Relaxed surfaces of CoNi7Si8 (P-1)

Miller indices refer to the conventional cell with roughly a = 7.8 Å, b = 7.8 Å, c = 8.3 Å, alpha = 115.6°, beta = 115.6°, gamma = 94.8°. A slab's termination, or an adsorbate's site, needn't be the most stable one. Unless it was free, the lattice is the bulk crystal's, which may come from another functional.

A (-112) slab (8 Co, 56 Ni and 64 Si atoms), relaxed in r2SCAN:
128
Lattice="10.2349 0 0 5.1017 13.0124 0 0 0 24.4905" pbc="T T F"
Si 11.108 3.015 7.179
Si 5.998 3.057 7.247
Si 11.87 6.303 7.233
Si 6 9.539 7.191
Si 11.117 9.489 7.223
Si 6.785 12.776 7.208
Si 11.915 12.788 7.196
Si 6.755 6.28 7.253
Ni 2.538 4.332 7.924
Ni 7.716 4.338 7.942
Ni 5.129 1.079 7.954
Ni 10.236 1.067 7.953
Ni 5.105 7.603 7.967
Co 10.247 7.603 7.975
Ni 7.668 10.831 7.986
Ni 12.769 10.835 7.95
Ni 10.287 11.475 8.128
Ni 2.488 1.708 8.183
Ni 7.614 1.706 8.158
Co 5.207 4.948 8.186
Ni 10.296 4.944 8.176
Ni 7.6 8.225 8.198
Ni 12.741 8.196 8.237
Ni 5.167 11.476 8.167
Si 3.514 6.24 8.841
Si 8.638 6.298 8.849
Si 4.168 3.041 8.858
Si 9.302 3.012 8.867
Si 4.177 9.546 8.871
Si 9.32 9.536 8.894
Si 8.608 12.788 8.864
Si 13.713 12.778 8.902
Si 0.929 1.54 9.933
Si 6.071 1.561 9.927
Si 6.73 4.815 9.894
Si 11.848 4.799 9.92
Si 6.048 8.075 9.94
Si 11.133 8.092 9.941
Si 6.69 11.34 9.937
Si 11.793 11.29 9.924
Ni 2.59 2.865 10.69
Ni 7.723 2.877 10.691
Ni 5.068 6.127 10.664
Ni 10.189 6.131 10.678
Ni 7.705 9.404 10.663
Ni 12.829 9.39 10.675
Ni 10.174 12.644 10.667
Co 5.059 12.654 10.672
Ni 12.751 6.707 10.944
Ni 2.532 0.189 10.99
Ni 7.643 0.197 10.993
Ni 5.136 3.46 10.955
Ni 10.256 3.462 10.969
Ni 7.648 6.714 10.959
Co 10.252 9.944 11.002
Ni 5.134 9.955 10.995
Si 4.19 1.522 11.758
Si 9.337 1.505 11.77
Si 3.483 4.772 11.777
Si 8.593 4.78 11.758
Si 4.16 8.02 11.766
Si 9.293 8.044 11.772
Si 8.619 11.262 11.761
Si 13.736 11.3 11.752
Si 1.593 3.183 12.738
Si 6.71 3.221 12.729
Si 6.036 6.439 12.718
Si 11.169 6.463 12.725
Si 6.736 9.703 12.732
Si 11.846 9.711 12.713
Si 5.991 12.978 12.72
Si 11.139 12.961 12.732
Ni 2.584 1.274 13.497
Ni 7.695 1.282 13.5
Co 5.077 4.54 13.489
Ni 10.195 4.529 13.495
Ni 7.681 7.769 13.531
Ni 12.813 7.776 13.547
Ni 5.073 11.021 13.522
Ni 10.193 11.024 13.535
Ni 5.155 1.839 13.824
Co 10.27 1.83 13.818
Ni 2.499 5.094 13.816
Ni 7.624 5.08 13.828
Ni 5.14 8.353 13.813
Ni 10.261 8.356 13.826
Ni 7.606 11.606 13.799
Ni 12.739 11.618 13.801
Si 4.196 6.391 14.55
Si 8.639 3.143 14.553
Si 3.536 3.193 14.566
Si 9.281 6.408 14.551
Si 8.599 9.669 14.597
Si 13.716 9.684 14.57
Si 9.258 12.923 14.563
Si 14.4 12.943 14.557
Si 1.615 1.705 15.588
Si 6.721 1.696 15.626
Si 6.009 4.947 15.597
Si 11.152 4.937 15.62
Si 6.691 8.185 15.641
Si 11.815 8.243 15.65
Si 11.161 11.442 15.632
Si 6.027 11.471 15.624
Ni 10.162 3.007 16.323
Ni 2.587 6.287 16.253
Ni 7.729 6.258 16.292
Ni 5.033 9.539 16.314
Co 10.122 9.535 16.304
Ni 7.715 12.778 16.332
Ni 12.841 12.775 16.308
Ni 5.042 3.009 16.363
Ni 5.098 0.392 16.536
Ni 10.227 0.404 16.537
Ni 2.559 3.648 16.54
Ni 7.661 3.653 16.505
Co 5.082 6.88 16.516
Ni 10.224 6.88 16.524
Ni 7.613 10.146 16.548
Ni 12.791 10.151 16.566
Si 8.573 8.203 17.238
Si 9.33 11.427 17.244
Si 3.414 1.695 17.295
Si 8.544 1.707 17.282
Si 9.329 4.945 17.3
Si 4.212 4.994 17.268
Si 3.459 8.18 17.258
Si 14.455 11.468 17.312

A (1-12) slab (8 Co, 56 Ni and 64 Si atoms), relaxed in r2SCAN:
128
Lattice="10.2349 0 0 -5.1019 13.0108 0 0 0 24.4978" pbc="T T F"
Si 1.687 2.729 7.175
Si 6.748 2.728 7.246
Si 0.899 5.984 7.164
Si 6.006 5.987 7.201
Si -3.43 9.254 7.206
Si -4.23 12.512 7.166
Si 1.668 9.249 7.295
Si 0.889 12.515 7.3
Ni 2.567 4.682 7.941
Ni 5.134 7.938 7.937
Ni 2.606 11.202 7.94
Ni 0.007 1.443 7.966
Co 5.127 1.429 7.997
Ni 7.67 4.683 7.959
Ni 0.003 7.915 7.953
Ni -2.565 11.206 7.964
Co 0.092 10.572 8.136
Ni 5.198 10.573 8.149
Ni 2.483 0.795 8.178
Ni 7.639 0.815 8.188
Ni 0.079 4.048 8.177
Ni 5.177 4.069 8.225
Ni -2.626 7.321 8.211
Ni 2.502 7.317 8.201
Si -1.589 9.276 8.832
Si 3.487 2.72 8.874
Si 8.617 2.751 8.874
Si -0.927 5.983 8.856
Si 4.184 5.995 8.888
Si 3.549 9.255 8.89
Si -0.921 12.491 8.873
Si 4.214 12.503 8.886
Si 0.952 0.953 9.937
Si 6.061 0.957 9.93
Si 1.617 4.217 9.917
Si 0.939 7.451 9.934
Si 6.026 7.459 9.946
Si -3.522 10.711 9.932
Si 1.587 10.729 9.879
Si 6.735 4.219 9.958
Ni -0.04 2.883 10.667
Ni 5.073 2.872 10.671
Ni 7.729 6.146 10.674
Ni 2.601 6.151 10.71
Ni -0.042 9.405 10.665
Co 5.091 9.395 10.691
Ni -2.498 12.64 10.677
Ni 2.609 12.641 10.674
Ni -2.578 8.816 10.94
Ni 2.537 8.809 10.946
Ni 2.514 2.336 11.017
Ni 7.661 2.322 10.995
Ni 0.03 5.566 10.973
Co 5.149 5.568 10.951
Ni 0.034 12.08 11.009
Ni 5.157 12.081 11.007
Si 3.52 4.271 11.748
Si 4.238 7.505 11.736
Si 3.495 10.729 11.74
Si 4.166 0.999 11.787
Si 9.3 0.988 11.792
Si -1.589 4.247 11.807
Si -0.932 7.504 11.767
Si -1.637 10.749 11.764
Si 6.049 2.563 12.731
Si 1.598 5.796 12.749
Si 6.707 5.82 12.691
Si 0.951 9.068 12.711
Si 6.052 9.078 12.706
Si 1.652 12.328 12.734
Si 0.88 2.562 12.762
Si -3.479 12.348 12.758
Co -0.032 4.499 13.547
Ni 5.087 4.501 13.525
Ni -2.544 7.745 13.503
Ni 2.603 7.731 13.48
Ni -0.019 10.998 13.489
Ni 5.093 10.997 13.491
Ni 2.58 1.258 13.552
Ni 7.695 1.251 13.558
Co 0.026 0.672 13.807
Ni 5.159 0.662 13.833
Ni 2.516 3.916 13.787
Ni 7.624 3.921 13.824
Ni 0.044 7.195 13.827
Ni 5.157 7.184 13.831
Ni -2.594 10.437 13.824
Ni 2.513 10.438 13.82
Si -1.617 5.848 14.54
Si -0.909 2.608 14.552
Si 4.179 2.616 14.564
Si 3.5 5.85 14.581
Si -0.944 9.11 14.568
Si 4.165 9.114 14.561
Si -1.571 12.349 14.619
Si 3.537 12.367 14.566
Si 1.568 0.812 15.608
Si 0.933 4.072 15.609
Si 6.044 4.084 15.642
Si 1.63 7.347 15.623
Si 6.735 7.316 15.623
Si 0.937 10.586 15.625
Si 6.037 10.575 15.611
Si 6.706 0.791 15.665
Ni 7.743 2.746 16.287
Ni 2.616 2.75 16.297
Ni -0.06 5.998 16.273
Ni 5.038 6.019 16.32
Ni -2.522 9.252 16.31
Ni 2.635 9.272 16.32
Ni 5.052 12.505 16.349
Co -0.076 12.506 16.362
Ni 5.115 2.152 16.544
Ni 7.682 5.384 16.539
Co -0.009 8.638 16.501
Ni 5.11 8.623 16.532
Ni 2.581 11.872 16.534
Ni -0.016 2.129 16.561
Ni 2.551 5.385 16.557
Ni -2.591 11.876 16.558
Si 3.449 0.818 17.203
Si -0.874 10.563 17.197
Si 8.547 0.813 17.292
Si -0.889 4.08 17.297
Si 4.219 4.083 17.333
Si -1.631 7.339 17.252
Si 3.431 7.338 17.323
Si 4.245 10.566 17.332

A (11-2) slab (6 Co, 42 Ni and 48 Si atoms), relaxed in r2SCAN with the first 39 atoms held:
96
Lattice="8.3581 0 0 -0.0083 11.2085 0 0 0 25.7572" pbc="T T F"
Si 2.158 5.163 10.633
Si 2.133 10.73 10.644
Si 6.353 3.238 10.652
Si 6.366 8.868 10.655
Si 4.596 0.455 11.118
Si 0.43 2.335 11.098
Si 4.602 6.053 11.089
Si 0.411 7.955 11.056
Ni 6.893 1.052 11.357
Ni 2.715 1.736 11.354
Ni 6.881 6.654 11.365
Ni 2.7 7.331 11.365
Ni 1.467 3.858 12.412
Ni 5.644 4.535 12.412
Ni 1.451 9.454 12.423
Ni 5.632 10.137 12.42
Si 3.756 3.234 12.721
Si 7.922 5.136 12.688
Si 3.737 8.855 12.679
Si 7.928 10.735 12.659
Si 2.033 0.46 13.133
Si 6.158 2.321 13.122
Si 2.008 6.027 13.144
Si 6.171 7.951 13.125
Co 4.289 1.063 13.373
Ni 0.117 1.729 13.379
Ni 4.288 6.659 13.367
Ni 0.102 7.326 13.363
Ni 7.187 3.851 14.444
Co 3.015 4.517 14.45
Ni 7.194 9.463 14.46
Ni 3.008 10.13 14.457
Si 1.146 3.259 14.701
Si 5.271 5.12 14.69
Si 1.124 8.837 14.698
Si 5.287 10.762 14.679
Si 7.74 0.444 15.136
Si 3.548 2.346 15.102
Si 3.559 7.934 15.144
Si 5.72 7.821 7.137
Si 1.564 0.666 7.15
Si 5.79 2.01 7.166
Si 1.644 6.433 7.201
Ni 3.844 6.637 7.422
Ni 3.763 1.035 7.453
Ni 7.983 1.767 7.465
Ni 7.928 7.373 7.454
Ni 2.561 4.666 8.428
Ni 6.695 9.37 8.445
Ni 2.514 10.238 8.444
Si 0.673 3.416 8.512
Ni 6.721 3.731 8.451
Si 4.859 5.007 8.52
Si 4.817 10.611 8.49
Si 0.638 8.953 8.612
Si 7.178 0.369 8.986
Si 2.984 2.443 8.966
Si 7.172 5.968 9.004
Si 2.964 7.988 8.95
Ni 1.128 1.096 9.414
Ni 5.268 1.718 9.416
Co 1.062 6.65 9.399
Ni 5.297 7.316 9.41
Ni 4.047 3.861 10.448
Ni 4.038 9.457 10.41
Co 8.219 10.137 10.43
Ni 8.229 4.528 10.451
Si 7.723 6.033 15.135
Ni 1.674 1.037 15.405
Ni 5.845 1.715 15.411
Ni 1.655 6.661 15.415
Ni 5.84 7.322 15.369
Ni 4.677 3.855 16.381
Ni 0.484 4.51 16.367
Ni 4.669 9.469 16.363
Ni 0.457 10.109 16.379
Si 6.966 3.162 16.85
Si 2.816 5.208 16.809
Si 6.932 8.747 16.854
Si 2.77 10.813 16.854
Si 5.125 0.524 17.315
Ni 7.427 0.929 17.338
Ni 3.261 1.845 17.325
Si 0.934 2.215 17.301
Co 7.419 6.528 17.296
Ni 3.219 7.458 17.346
Si 0.886 7.802 17.321
Si 5.129 6.247 17.358
Ni 1.985 3.84 18.341
Ni 6.164 4.568 18.352
Ni 1.943 9.427 18.354
Co 6.157 10.133 18.372
Si 4.173 3.551 18.64
Si 0.023 4.937 18.602
Si 4.14 9.171 18.628
Si 8.348 10.493 18.647

A (11-2) slab (6 Co, 42 Ni and 48 Si atoms), relaxed in r2SCAN:
96
Lattice="8.3581 0 0 -0.0083 11.2085 0 0 0 25.1111" pbc="T T F"
Ni 3.244 4.107 7.237
Ni 7.423 4.411 7.229
Si 1.24 5.342 7.244
Si 5.502 8.702 7.228
Ni 3.284 9.607 7.213
Ni 7.505 9.928 7.18
Si 1.348 10.907 7.236
Si 5.527 3.076 7.318
Si 3.856 0.547 7.663
Si 8 2.217 7.657
Si 3.95 6.213 7.706
Si 8.109 7.787 7.667
Co 6.066 1.039 8.093
Ni 1.906 1.775 8.081
Ni 6.165 6.657 8.077
Ni 1.98 7.356 8.087
Ni 0.835 3.851 9.028
Co 5.035 4.542 9.013
Ni 0.832 9.448 9.055
Ni 5.006 10.15 9.054
Si 3.14 3.254 9.296
Si 7.283 5.154 9.313
Si 3.126 8.85 9.308
Si 7.281 10.765 9.251
Si 1.4 0.392 9.734
Si 5.57 2.403 9.732
Si 5.563 8.004 9.726
Si 1.371 6.006 9.753
Ni 3.723 1.049 9.995
Ni 7.893 1.73 9.997
Ni 3.688 6.659 10.033
Ni 7.875 7.356 10.024
Ni 6.649 3.852 11.096
Ni 2.467 4.535 11.093
Ni 6.658 9.467 11.074
Ni 2.481 10.155 11.089
Si 0.586 3.239 11.305
Si 4.769 5.135 11.278
Si 4.766 10.757 11.324
Si 0.595 8.841 11.358
Si 3.028 2.355 11.743
Si 7.221 0.414 11.765
Si 7.25 6.051 11.772
Si 3.01 7.96 11.771
Ni 1.137 1.059 12.013
Ni 5.32 1.729 12.025
Co 1.159 6.673 12.007
Ni 5.33 7.33 12.003
Ni 4.076 3.861 13.086
Ni 8.258 4.53 13.098
Ni 4.057 9.469 13.108
Co 8.229 10.125 13.104
Si 2.175 5.176 13.346
Si 6.377 8.839 13.34
Si 2.138 10.747 13.339
Si 6.367 3.235 13.368
Si 4.626 0.455 13.833
Si 0.451 2.351 13.807
Si 4.621 6.042 13.787
Si 0.434 7.957 13.753
Ni 6.928 1.055 14.018
Ni 2.747 1.737 14.015
Ni 6.906 6.643 14.022
Ni 2.729 7.332 14.037
Ni 1.502 3.86 15.114
Ni 5.672 4.541 15.116
Ni 1.512 9.442 15.087
Ni 5.699 10.139 15.078
Si 3.825 3.187 15.379
Si 7.995 5.198 15.377
Si 3.825 8.794 15.385
Si 8.016 10.792 15.358
Si 2.112 0.435 15.798
Si 6.255 2.336 15.815
Si 6.261 7.948 15.803
Si 2.106 6.033 15.86
Co 4.36 1.048 16.098
Ni 0.203 1.739 16.083
Ni 4.381 6.648 16.057
Ni 0.197 7.35 16.056
Ni 7.489 3.815 17.03
Co 3.33 4.551 17.018
Ni 7.408 9.442 17.025
Ni 3.222 10.141 17.034
Si 5.539 5.043 17.449
Si 1.278 9.012 17.444
Si 5.437 10.585 17.405
Si 1.396 3.373 17.454
Si 3.869 2.514 17.793
Si 8.156 0.248 17.868
Ni 1.972 1.178 17.882
Ni 6.151 1.483 17.874
Si 8.039 5.891 17.875
Ni 1.882 6.87 17.931
Ni 6.103 7.192 17.899
Si 3.885 8.096 17.883
